Relaxed structures: Cmc21 K2S3(010) on P21/c TaON(100)

1 cell of K2S3(010) on 2 of TaON(100), with [001] along [011]; the film is strained by +0.2% and −2.7% in the plane and +1.2% along its normal. The learned potential PET-MAD placed the film on the substrate, for up to three pairs of terminations. DFT then relaxed up to 6 Å on each side of the interface, with the rest of the substrate held and the rest of the film rigid, and the same atoms of each slab alone.

The interface (16 K, 32 N, 32 O, 24 S and 32 Ta atoms), relaxed in r2SCAN+rVV10:
136
Lattice="5.0313 5.1739 0 -5.0313 5.1739 0 0 0 53.76" pbc="T T F"
O 1.349 2.797 7.143
O -3.862 5.383 7.143
O 1.169 5.383 7.143
O 1.348 7.971 7.143
Ta 0.358 3.987 8.288
Ta -2.874 6.575 8.285
Ta 2.157 6.575 8.285
Ta 0.358 9.161 8.288
N -1.252 2.757 8.878
N -1.264 5.346 8.876
N 3.767 5.346 8.876
N -1.252 7.931 8.878
N 1.22 2.645 9.631
N -3.737 5.233 9.63
N 1.295 5.233 9.63
N 1.22 7.819 9.631
Ta -0.277 1.399 10.245
Ta -2.238 3.986 10.243
Ta 2.793 3.986 10.243
Ta -0.277 6.573 10.245
O -1.636 2.288 11.371
O -0.88 4.875 11.37
O 4.152 4.875 11.37
O -1.636 7.462 11.371
O 0.858 1.373 12.024
O -3.372 3.96 12.022
O 1.659 3.96 12.022
O 0.857 6.547 12.024
Ta 0.225 4.829 13.127
Ta -2.74 7.416 13.127
Ta 2.291 7.416 13.127
Ta 0.225 10.003 13.127
N -1.226 3.582 13.858
N -1.29 6.169 13.858
N 3.742 6.169 13.858
N -1.226 8.756 13.858
N 1.226 3.473 14.418
N -3.742 6.06 14.418
N 1.29 6.06 14.418
N 1.226 8.647 14.418
Ta -0.225 2.226 15.149
Ta -2.291 4.813 15.149
Ta 2.74 4.813 15.149
Ta -0.225 7.4 15.149
O -1.652 3.083 16.273
O -0.864 5.67 16.273
O 4.168 5.67 16.273
O -1.652 8.257 16.273
O 0.864 2.208 16.891
O -3.379 4.795 16.891
O 1.652 4.795 16.891
O 0.864 7.382 16.891
Ta 0.225 0.478 18.015
Ta -2.74 3.065 18.015
Ta 2.291 3.065 18.015
Ta 0.225 5.652 18.015
N -1.29 1.818 18.746
N -1.226 4.405 18.746
N 3.805 4.405 18.746
N -1.29 6.992 18.746
N 1.29 1.709 19.306
N -3.805 4.296 19.306
N 1.226 4.296 19.306
N 1.29 6.883 19.306
Ta -0.225 3.049 20.037
Ta -2.291 5.636 20.037
Ta 2.74 5.636 20.037
Ta -0.225 8.223 20.037
O -0.853 1.325 21.148
O 3.36 3.898 21.144
O -1.648 3.914 21.158
O -0.861 6.489 21.157
O 0.883 3.012 21.787
O -3.372 5.612 21.793
O 1.628 5.604 21.791
O 0.864 8.207 21.786
Ta 0.287 1.314 22.912
Ta -2.755 3.901 22.904
Ta 2.243 3.884 22.915
Ta 0.232 6.467 22.909
N -1.257 2.654 23.538
N 3.822 5.223 23.473
N -1.237 5.236 23.619
N -1.314 7.81 23.563
N 1.288 7.725 24.21
N 1.276 2.548 24.293
N -3.773 5.141 24.277
N 1.232 5.13 24.271
Ta 2.832 6.487 24.781
Ta -0.31 9.112 24.808
Ta -0.344 3.881 24.957
Ta -2.156 6.524 24.991
O -1.371 2.446 26.044
O 3.617 5.017 25.964
O -0.873 7.643 26.006
O -1.304 5.082 26.113
S 1.029 3.553 27.373
S -3.423 6.708 27.37
K -0.358 6.752 28.321
K 3.751 5.876 28.372
S -0.49 3.704 28.722
K -2.609 4.239 30.579
K 1.497 3.002 30.762
S -0.564 8.973 31.096
S 2.094 6.193 31.151
S 4.104 5.816 31.573
S -0.858 5.823 32.633
S -0.572 3.795 33.07
S -2.872 6.204 33.071
K 1.375 8.185 33.616
K 2.522 4.184 33.899
K 0.007 1.595 35.417
K -1.141 5.598 35.703
S 1.944 6.381 36.249
S -0.355 8.788 36.246
S 1.641 8.401 36.696
S 1.64 3.228 37.619
S -0.357 3.617 38.066
S -3.088 6.382 38.066
K 3.891 5.598 38.611
K 0.007 6.771 38.894
K -2.509 4.182 40.412
K 1.374 3.011 40.698
S 2.161 6.202 41.241
S -0.572 8.968 41.244
S 4.16 5.818 41.688
S -0.909 5.793 42.69
S -0.568 3.78 43.146
S -2.911 6.181 43.136
K 1.346 8.14 43.594
K 2.515 4.174 43.767
K -0.173 1.395 45.257
K -1.131 5.636 45.843
S 1.913 6.303 46.14
S -0.471 8.741 46.14
S 1.482 8.268 46.658

The strained slab of Cmc21 K2S3(010) alone (16 K and 24 S atoms), relaxed in r2SCAN+rVV10:
40
Lattice="5.0313 5.1739 0 -5.0313 5.1739 0 0 0 33.6" pbc="T T F"
S 1.475 3.067 7.269
S -0.457 3.568 7.88
S -3.081 6.3 7.878
K 3.943 5.643 8.094
K -0.104 6.598 8.581
K -2.488 4.189 10.167
K 1.39 2.989 10.345
S 2.146 6.176 10.819
S -0.541 8.953 10.812
S 4.153 5.796 11.261
S -0.84 5.819 12.277
S -0.547 3.791 12.713
S -2.847 6.199 12.713
K 1.401 8.181 13.258
K 2.547 4.179 13.541
K 0.032 1.591 15.06
K -1.116 5.594 15.345
S 1.969 6.377 15.891
S -0.33 8.784 15.888
S 1.666 8.397 16.338
S 1.665 3.224 17.261
S -0.332 3.612 17.709
S -3.063 6.378 17.708
K 3.916 5.594 18.254
K 0.032 6.766 18.537
K -2.484 4.178 20.055
K 1.399 3.007 20.341
S 2.186 6.197 20.883
S -0.546 8.964 20.886
S 4.185 5.813 21.331
S -0.884 5.789 22.332
S -0.543 3.775 22.789
S -2.885 6.177 22.779
K 1.372 8.136 23.237
K 2.54 4.17 23.409
K -0.148 1.39 24.9
K -1.105 5.631 25.486
S 1.939 6.299 25.783
S -0.446 8.737 25.783
S 1.507 8.264 26.3

The interface (16 K, 32 N, 32 O, 24 S and 32 Ta atoms), relaxed in r2SCAN+rVV10:
136
Lattice="5.0313 5.1739 0 -5.0313 5.1739 0 0 0 53.76" pbc="T T F"
O 1.349 2.797 7.412
O -3.862 5.383 7.413
O 1.169 5.383 7.413
O 1.348 7.971 7.412
Ta 0.358 3.987 8.558
Ta -2.874 6.575 8.554
Ta 2.157 6.575 8.554
Ta 0.358 9.161 8.558
N -1.252 2.757 9.148
N -1.264 5.346 9.145
N 3.767 5.346 9.145
N -1.252 7.931 9.148
N 1.22 2.645 9.9
N -3.737 5.233 9.899
N 1.295 5.233 9.899
N 1.22 7.819 9.9
Ta -0.277 1.399 10.514
Ta -2.238 3.986 10.512
Ta 2.793 3.986 10.512
Ta -0.277 6.573 10.514
O -1.636 2.288 11.64
O -0.88 4.875 11.639
O 4.152 4.875 11.639
O -1.636 7.462 11.64
O 0.858 1.373 12.293
O -3.372 3.96 12.291
O 1.659 3.96 12.291
O 0.857 6.547 12.293
Ta 0.225 4.829 13.397
Ta -2.74 7.416 13.397
Ta 2.291 7.416 13.397
Ta 0.225 10.003 13.397
N -1.226 3.582 14.128
N -1.29 6.169 14.128
N 3.742 6.169 14.128
N -1.226 8.756 14.128
N 1.226 3.473 14.687
N -3.742 6.06 14.687
N 1.29 6.06 14.687
N 1.226 8.647 14.687
Ta -0.225 2.226 15.418
Ta -2.291 4.813 15.418
Ta 2.74 4.813 15.418
Ta -0.225 7.4 15.418
O -1.652 3.083 16.543
O -0.864 5.67 16.543
O 4.168 5.67 16.543
O -1.652 8.257 16.543
O 0.864 2.208 17.16
O -3.379 4.795 17.16
O 1.652 4.795 17.16
O 0.864 7.382 17.16
Ta 0.225 0.478 18.285
Ta -2.74 3.065 18.285
Ta 2.291 3.065 18.285
Ta 0.225 5.652 18.285
N -1.29 1.818 19.016
N -1.226 4.405 19.016
N 3.805 4.405 19.016
N -1.29 6.992 19.016
N 1.29 1.709 19.575
N -3.805 4.296 19.575
N 1.226 4.296 19.575
N 1.29 6.883 19.575
Ta -0.225 3.049 20.306
Ta -2.291 5.636 20.306
Ta 2.74 5.636 20.306
Ta -0.225 8.223 20.306
O -0.857 1.33 21.422
O -1.647 3.91 21.432
O 3.359 3.901 21.409
O -0.847 6.484 21.415
O 0.872 3.015 22.068
O -3.366 5.618 22.067
O 1.627 5.598 22.052
O 0.883 8.204 22.058
Ta 0.273 1.319 23.184
Ta -2.743 3.895 23.182
Ta 2.231 3.889 23.184
Ta 0.253 6.468 23.173
N 3.8 5.231 23.734
N -1.316 7.802 23.761
N -1.248 2.664 23.861
N -1.206 5.23 23.868
N -3.79 5.141 24.52
N 1.238 5.135 24.548
N 1.286 7.723 24.506
N 1.274 2.544 24.6
Ta -0.325 9.102 25.035
Ta 2.845 6.486 25.091
Ta -2.161 6.529 25.171
Ta -0.341 3.935 25.296
O 3.736 5.042 26.238
O -0.972 7.624 26.22
O -1.53 5.041 26.316
O -1.372 2.453 26.36
S 0.565 4.269 27.939
K 0.564 7.422 28.259
K -0.49 1.076 28.385
S 2.307 3.723 28.938
S -2.536 6.835 28.907
S -2.73 3.793 30.322
S 2.705 6.962 30.788
S 0.309 9.308 30.841
K -0.392 6.003 31.189
K 0.842 2.104 31.538
K 3.29 4.746 33.141
K -2.881 3.532 33.359
S 0.204 4.314 33.905
S -2.095 6.722 33.902
S -0.099 6.334 34.352
S -0.1 1.161 35.275
S 2.935 6.724 35.722
S 0.204 9.49 35.722
K 2.151 3.532 36.267
K -1.733 4.704 36.55
K 0.783 7.29 38.069
K -0.366 0.945 38.355
S 0.421 4.135 38.897
S -2.312 6.901 38.9
S 2.417 3.748 39.348
S -2.616 3.748 40.27
S 2.719 6.903 40.717
S 0.419 9.311 40.718
K -0.364 6.119 41.263
K 0.782 2.117 41.546
K 3.345 4.744 43.074
K -2.912 3.474 43.327
S 0.23 4.327 43.9
S -2.132 6.713 43.904
S -0.121 6.346 44.349
S -0.137 1.183 45.344
S 0.219 9.514 45.747
S 2.89 6.716 45.789
K 2.25 3.609 46.196
K -1.809 4.598 46.352

The strained slab of Cmc21 K2S3(010) alone (16 K and 24 S atoms), relaxed in r2SCAN+rVV10:
40
Lattice="5.0313 5.1739 0 -5.0313 5.1739 0 0 0 32" pbc="T T F"
K 0.73 7.17 6.978
K -0.245 1.013 7.106
S 0.399 4.103 7.519
S -2.278 6.903 7.552
S 2.42 3.761 7.937
S -2.593 3.753 8.977
S 2.769 6.897 9.419
S 0.415 9.28 9.409
K -0.369 6.042 9.967
K 0.876 2.159 10.194
K 3.338 4.711 11.776
K -2.856 3.51 12.047
S 0.23 4.293 12.592
S -2.069 6.701 12.589
S -0.073 6.313 13.04
S -0.074 1.14 13.962
S 2.961 6.703 14.41
S 0.229 9.468 14.409
K 2.177 3.51 14.955
K -1.707 4.683 15.238
K 0.808 7.268 16.756
K -0.34 0.923 17.042
S 0.447 4.114 17.584
S -2.286 6.88 17.587
S 2.442 3.726 18.035
S -2.59 3.727 18.958
S 2.745 6.881 19.404
S 0.445 9.29 19.405
K -0.339 6.097 19.95
K 0.808 2.096 20.233
K 3.371 4.723 21.761
K -2.886 3.452 22.014
S 0.256 4.306 22.587
S -2.107 6.692 22.591
S -0.095 6.325 23.036
S -0.112 1.162 24.032
S 0.245 9.492 24.434
S 2.916 6.694 24.477
K 2.276 3.588 24.883
K -1.783 4.577 25.039
